Relaxed structures from a DFT study of these cases:
- an inhibitor layer of methanesulfonic acid (bound by MeSO3H → CH3SO3* + ½ H2) on bare TiN(100)
- a full inhibitor layer of methanesulfonic acid (bound by MeSO3H → CH3SO3* + ½ H2) on bare TiN(100)

They can include metastable forms and reference structures, such as a clean host or a free molecule. Learned potentials proposed many of the starting structures, and made any amorphous part.

A slab (C11H33N80O33S11Ti80, net moment 0.5 μB), relaxed in r2SCAN+rVV10 with the first 80 atoms held:
248
Lattice="13.3585 0 0 0 13.3585 0 0 0 25" pbc="T T F"
N 0 0 6
N 6.679 0 6
Ti 4.676 0.668 6
Ti 11.355 0.668 6
N 2.672 1.336 6
N 9.351 1.336 6
Ti 0.668 2.004 6
Ti 7.347 2.004 6
N 5.343 2.672 6
N 12.023 2.672 6
Ti 3.34 3.34 6
Ti 10.019 3.34 6
N 1.336 4.008 6
N 8.015 4.008 6
Ti 6.011 4.676 6
Ti 12.691 4.676 6
N 4.008 5.343 6
N 10.687 5.343 6
Ti 2.004 6.011 6
Ti 8.683 6.011 6
N 0 6.679 6
N 6.679 6.679 6
Ti 4.676 7.347 6
Ti 11.355 7.347 6
N 2.672 8.015 6
N 9.351 8.015 6
Ti 0.668 8.683 6
Ti 7.347 8.683 6
N 5.343 9.351 6
N 12.023 9.351 6
Ti 3.34 10.019 6
Ti 10.019 10.019 6
N 1.336 10.687 6
N 8.015 10.687 6
Ti 6.011 11.355 6
Ti 12.691 11.355 6
N 4.008 12.023 6
N 10.687 12.023 6
Ti 2.004 12.691 6
Ti 8.683 12.691 6
Ti 0 0 8.112
Ti 6.679 0 8.112
N 4.676 0.668 8.112
N 11.355 0.668 8.112
Ti 2.672 1.336 8.112
Ti 9.351 1.336 8.112
N 0.668 2.004 8.112
N 7.347 2.004 8.112
Ti 5.343 2.672 8.112
Ti 12.023 2.672 8.112
N 3.34 3.34 8.112
N 10.019 3.34 8.112
Ti 1.336 4.008 8.112
Ti 8.015 4.008 8.112
N 6.011 4.676 8.112
N 12.691 4.676 8.112
Ti 4.008 5.343 8.112
Ti 10.687 5.343 8.112
N 2.004 6.011 8.112
N 8.683 6.011 8.112
Ti 0 6.679 8.112
Ti 6.679 6.679 8.112
N 4.676 7.347 8.112
N 11.355 7.347 8.112
Ti 2.672 8.015 8.112
Ti 9.351 8.015 8.112
N 0.668 8.683 8.112
N 7.347 8.683 8.112
Ti 5.343 9.351 8.112
Ti 12.023 9.351 8.112
N 3.34 10.019 8.112
N 10.019 10.019 8.112
Ti 1.336 10.687 8.112
Ti 8.015 10.687 8.112
N 6.011 11.355 8.112
N 12.691 11.355 8.112
Ti 4.008 12.023 8.112
Ti 10.687 12.023 8.112
N 2.004 12.691 8.112
N 8.683 12.691 8.112
Ti 4.684 0.683 10.244
Ti 11.369 0.668 10.228
Ti 7.358 2.002 10.223
Ti 10.028 3.345 10.221
N 1.34 4.007 10.186
Ti 6.005 4.654 10.23
N 10.677 5.343 10.247
Ti 8.662 6.016 10.215
Ti 4.667 7.349 10.234
Ti 11.35 7.331 10.22
N 2.672 8.02 10.243
N 9.348 8.013 10.249
Ti 0.671 8.69 10.216
Ti 7.343 8.685 10.217
Ti 3.349 10.038 10.209
Ti 10.016 10.015 10.219
N 1.338 10.692 10.247
Ti 12.687 11.334 10.212
Ti 6.011 11.364 10.226
N 10.69 12.019 10.248
Ti 1.991 12.704 10.236
Ti 8.687 12.684 10.218
N 6.684 0.002 10.259
N 9.362 1.333 10.252
N 2.674 1.351 10.281
Ti 0.685 2.055 10.286
N 5.332 2.674 10.28
N 12.029 2.672 10.259
N 8.018 4.006 10.254
Ti 12.734 4.653 10.264
N 4.007 5.344 10.27
Ti 1.995 5.956 10.297
N 0.003 6.672 10.252
N 6.668 6.678 10.252
N 12.018 9.338 10.252
N 5.343 9.355 10.252
N 8.013 10.684 10.252
N 4.007 12.04 10.254
N 13.357 13.352 10.251
Ti 3.293 3.373 10.358
N 4.68 0.665 12.335
N 11.356 0.671 12.275
Ti 2.653 1.396 12.309
N 0.624 1.856 12.258
N 7.386 2.008 12.286
Ti 12.083 2.712 12.348
N 10.034 3.322 12.275
N 6.039 4.656 12.274
N 12.567 4.726 12.267
N 8.656 6.031 12.283
N 2.041 6.135 12.268
Ti 0.003 6.599 12.31
Ti 6.676 6.687 12.341
N 11.356 7.32 12.276
N 4.659 7.374 12.31
Ti 9.347 8.023 12.345
Ti 2.67 8.054 12.324
N 0.655 8.712 12.251
N 7.348 8.667 12.282
N 3.346 10.026 12.27
N 10.012 10.023 12.288
Ti 1.33 10.698 12.339
N 12.697 11.314 12.272
N 6.007 11.379 12.294
Ti 4.003 12.039 12.342
Ti 10.681 11.995 12.341
N 1.99 12.716 12.302
N 8.71 12.662 12.272
Ti 9.377 1.34 12.356
Ti 5.417 2.631 12.395
Ti 8.018 4.012 12.365
Ti 4.005 5.333 12.352
Ti 10.651 5.349 12.37
Ti 12.03 9.326 12.35
Ti 5.343 9.361 12.355
Ti 8.007 10.674 12.355
Ti 6.715 13.342 12.369
Ti 13.345 13.342 12.379
N 3.397 3.355 12.515
O 7.071 0.05 14.387
O 9.234 1.147 14.385
O 5.621 2.39 14.434
O 12.072 2.726 14.423
O 8.237 4.124 14.408
O 10.418 5.211 14.383
O 6.441 6.561 14.385
O 0.115 6.953 14.362
O 2.294 8.081 14.381
O 9.601 8.132 14.381
O 11.793 9.205 14.414
O 5.576 9.46 14.383
O 7.769 10.52 14.394
O 1.536 10.796 14.41
O 3.743 11.829 14.359
O 10.949 12.059 14.369
O 13.088 13.217 14.409
O 0.954 3.456 14.451
O 4.489 5.159 14.508
Ti 2.758 3.979 14.621
O 3.347 2.065 15.013
S 1.42 7.091 15.027
S 9.266 4.812 15.24
O 2.07 5.803 15.153
S 10.619 8.792 15.239
S 6.623 10.084 15.238
S 2.571 11.506 15.214
S 11.945 12.741 15.237
S 8.119 0.669 15.253
S 13.073 3.364 15.308
S 5.324 6.19 15.281
H 5.027 13.033 15.426
S 4.756 2.027 15.582
O 4.531 7.282 15.748
H 9.122 11.936 15.734
H 11.669 6.756 15.838
H 7.663 8.027 15.758
H 13.007 10.716 15.758
H 10.224 2.756 15.874
O 12.694 4.622 15.866
H 3.505 9.454 15.9
O 2.068 12.647 15.927
O 8.749 5.912 16.002
O 10.086 9.858 16.04
O 11.37 0.403 16.062
O 7.631 1.695 16.129
O 6.099 11.126 16.077
C 4.931 0.412 16.204
H 0.628 1.398 16.204
H 6.551 4.496 16.329
C 7.222 8.845 16.32
C 12.588 11.533 16.336
C 8.68 12.745 16.303
C 9.848 3.632 16.396
C 11.193 7.578 16.365
C 3.157 10.355 16.399
C 0.085 2.252 16.606
H 0.664 8.606 16.617
O 4.964 2.881 16.707
O 2.583 3.908 16.667
C 6.033 5.392 16.651
C 1.15 7.634 16.658
H 4.017 0.26 16.775
H 5.802 0.433 16.847
H 7.786 12.4 16.818
H 10.318 7.232 16.909
H 6.362 8.52 16.903
H 7.969 9.328 16.946
H 3.977 10.84 16.924
H 11.751 11.2 16.944
H 13.352 12.038 16.923
H 12.494 1.941 17.028
H 8.994 3.369 17.013
H 10.628 4.127 16.97
H 11.879 8.088 17.036
H 9.393 13.192 16.988
H 6.728 6.117 17.065
H 2.131 7.668 17.131
H 2.331 10.153 17.078
H 0.546 6.872 17.151
H 0.665 2.824 17.32
H 5.217 5.186 17.336
S 2.467 4.612 17.996
O 3.32 5.777 18.079
O 1.076 4.825 18.335
H 4.13 3.195 18.884
H 2.492 2.506 19.054
C 3.095 3.409 19.134
H 3.005 3.838 20.131

A slab (C9H27N80O27S9Ti80), relaxed in r2SCAN+rVV10 with the first 80 atoms held:
232
Lattice="13.3585 0 0 0 13.3585 0 0 0 25" pbc="T T F"
N 0 0 6
N 6.679 0 6
Ti 4.676 0.668 6
Ti 11.355 0.668 6
N 2.672 1.336 6
N 9.351 1.336 6
Ti 0.668 2.004 6
Ti 7.347 2.004 6
N 5.343 2.672 6
N 12.023 2.672 6
Ti 3.34 3.34 6
Ti 10.019 3.34 6
N 1.336 4.008 6
N 8.015 4.008 6
Ti 6.011 4.676 6
Ti 12.691 4.676 6
N 4.008 5.343 6
N 10.687 5.343 6
Ti 2.004 6.011 6
Ti 8.683 6.011 6
N 0 6.679 6
N 6.679 6.679 6
Ti 4.676 7.347 6
Ti 11.355 7.347 6
N 2.672 8.015 6
N 9.351 8.015 6
Ti 0.668 8.683 6
Ti 7.347 8.683 6
N 5.343 9.351 6
N 12.023 9.351 6
Ti 3.34 10.019 6
Ti 10.019 10.019 6
N 1.336 10.687 6
N 8.015 10.687 6
Ti 6.011 11.355 6
Ti 12.691 11.355 6
N 4.008 12.023 6
N 10.687 12.023 6
Ti 2.004 12.691 6
Ti 8.683 12.691 6
Ti 0 0 8.112
Ti 6.679 0 8.112
N 4.676 0.668 8.112
N 11.355 0.668 8.112
Ti 2.672 1.336 8.112
Ti 9.351 1.336 8.112
N 0.668 2.004 8.112
N 7.347 2.004 8.112
Ti 5.343 2.672 8.112
Ti 12.023 2.672 8.112
N 3.34 3.34 8.112
N 10.019 3.34 8.112
Ti 1.336 4.008 8.112
Ti 8.015 4.008 8.112
N 6.011 4.676 8.112
N 12.691 4.676 8.112
Ti 4.008 5.343 8.112
Ti 10.687 5.343 8.112
N 2.004 6.011 8.112
N 8.683 6.011 8.112
Ti 0 6.679 8.112
Ti 6.679 6.679 8.112
N 4.676 7.347 8.112
N 11.355 7.347 8.112
Ti 2.672 8.015 8.112
Ti 9.351 8.015 8.112
N 0.668 8.683 8.112
N 7.347 8.683 8.112
Ti 5.343 9.351 8.112
Ti 12.023 9.351 8.112
N 3.34 10.019 8.112
N 10.019 10.019 8.112
Ti 1.336 10.687 8.112
Ti 8.015 10.687 8.112
N 6.011 11.355 8.112
N 12.691 11.355 8.112
Ti 4.008 12.023 8.112
Ti 10.687 12.023 8.112
N 2.004 12.691 8.112
N 8.683 12.691 8.112
Ti 4.677 0.665 10.228
Ti 11.349 0.666 10.232
Ti 0.668 1.996 10.23
Ti 7.348 2.012 10.233
Ti 3.338 3.343 10.23
Ti 10.024 3.34 10.227
Ti 6.011 4.673 10.228
Ti 12.691 4.674 10.223
Ti 2 6.006 10.228
Ti 8.673 5.996 10.218
Ti 4.667 7.349 10.231
Ti 11.367 7.323 10.214
N 9.351 8.016 10.234
Ti 0.687 8.681 10.218
Ti 7.329 8.684 10.218
N 12.022 9.35 10.233
Ti 3.347 10.017 10.229
Ti 10.005 10.045 10.222
Ti 6.016 11.36 10.234
Ti 12.701 11.369 10.217
Ti 2.005 12.694 10.23
Ti 8.683 12.69 10.225
N -0.001 0.003 10.26
N 6.681 0.004 10.261
N 2.673 1.337 10.26
N 9.35 1.338 10.26
N 5.342 2.671 10.26
N 12.024 2.669 10.261
N 1.334 4.004 10.261
N 8.016 4.005 10.261
N 4.007 5.344 10.261
N 10.686 5.34 10.25
N 0.003 6.679 10.251
N 6.674 6.679 10.255
N 2.673 8.013 10.262
N 5.341 9.354 10.26
N 1.341 10.688 10.254
N 8.011 10.687 10.253
N 4.009 12.022 10.262
N 10.688 12.026 10.253
Ti 9.355 8.017 12.214
Ti 12.018 9.348 12.213
N 4.686 0.651 12.293
N 11.345 0.681 12.304
N 0.675 1.982 12.296
N 7.341 2.028 12.302
N 10.029 3.326 12.293
N 3.328 3.359 12.297
N 6.02 4.662 12.296
N 12.68 4.692 12.286
N 2.008 5.994 12.294
N 8.677 6.041 12.289
N 4.663 7.368 12.299
N 11.348 7.361 12.336
N 0.649 8.703 12.289
N 7.364 8.664 12.291
N 3.349 10 12.296
N 12.696 11.327 12.289
N 6.008 11.374 12.307
N 1.995 12.707 12.299
N 8.693 12.674 12.289
Ti 6.686 0 12.372
Ti 2.671 1.335 12.371
Ti 9.353 1.337 12.37
Ti 5.345 2.673 12.37
Ti 12.022 2.669 12.377
Ti 1.33 4.006 12.378
Ti 8.028 4.021 12.378
Ti 4.004 5.347 12.373
Ti 10.695 5.355 12.359
Ti 6.672 6.679 12.363
Ti 13.346 6.681 12.36
Ti 2.658 8.015 12.379
Ti 5.354 9.353 12.369
N 10.026 10.004 12.352
Ti 1.342 10.688 12.36
Ti 8.025 10.681 12.36
Ti 4.009 12.02 12.373
Ti 10.683 12.01 12.358
Ti 13.347 13.347 12.368
O 6.942 0.135 14.405
O 9.128 1.222 14.405
O 2.925 1.45 14.396
O 5.101 2.547 14.393
O 12.26 2.772 14.401
O 1.083 3.867 14.397
O 8.305 4.211 14.403
O 10.518 5.247 14.372
O 4.242 5.473 14.405
O 6.42 6.569 14.386
O 0.183 6.756 14.373
O 2.346 7.893 14.403
O 5.655 9.461 14.41
O 7.839 10.564 14.405
O 1.586 10.799 14.384
O 3.769 11.886 14.408
O 10.887 12.08 14.4
O 13.083 13.16 14.41
S 7.961 0.828 15.247
S 3.953 2.12 15.247
S 9.339 4.917 15.221
S 5.279 6.138 15.247
S 1.165 7.484 15.225
S 2.617 11.445 15.249
S 13.302 3.422 15.257
S 6.698 10.1 15.255
S 11.947 12.703 15.254
H 12.906 10.576 15.626
H 0.97 1.353 15.741
H 7.817 8.059 15.653
H 3.652 9.385 15.743
H 4.984 0.069 15.783
H 6.321 4.088 15.761
H 8.96 12.154 15.837
H 10.278 2.877 15.889
H 2.229 5.494 15.863
O 8.839 6.072 15.914
O 0.551 8.572 15.936
O 7.426 1.918 16.013
O 3.422 3.186 16.047
O 11.446 0.367 16.126
O 12.781 4.468 16.085
O 4.753 7.202 16.056
O 6.174 11.124 16.114
O 2.076 12.492 16.069
C 12.518 11.377 16.248
C 4.564 0.899 16.344
C 0.559 2.175 16.319
C 5.922 4.923 16.331
C 7.405 8.855 16.266
C 3.225 10.201 16.32
C 9.874 3.745 16.406
C 1.786 6.337 16.391
C 8.543 12.993 16.388
H 11.661 11.041 16.831
H 3.713 0.573 16.938
H 5.324 1.387 16.948
H 13.07 1.843 16.913
H 1.327 2.647 16.927
H 6.707 5.416 16.901
H 6.616 8.464 16.905
H 8.183 9.342 16.852
H 2.372 9.861 16.904
H 3.983 10.673 16.939
H 13.306 11.763 16.891
H 9.303 0.124 16.99
H 8.995 3.474 16.986
H 10.637 4.232 17.006
H 5.096 4.603 16.963
H 0.942 6.018 16.998
H 2.54 6.867 16.969
H 7.681 12.684 16.973
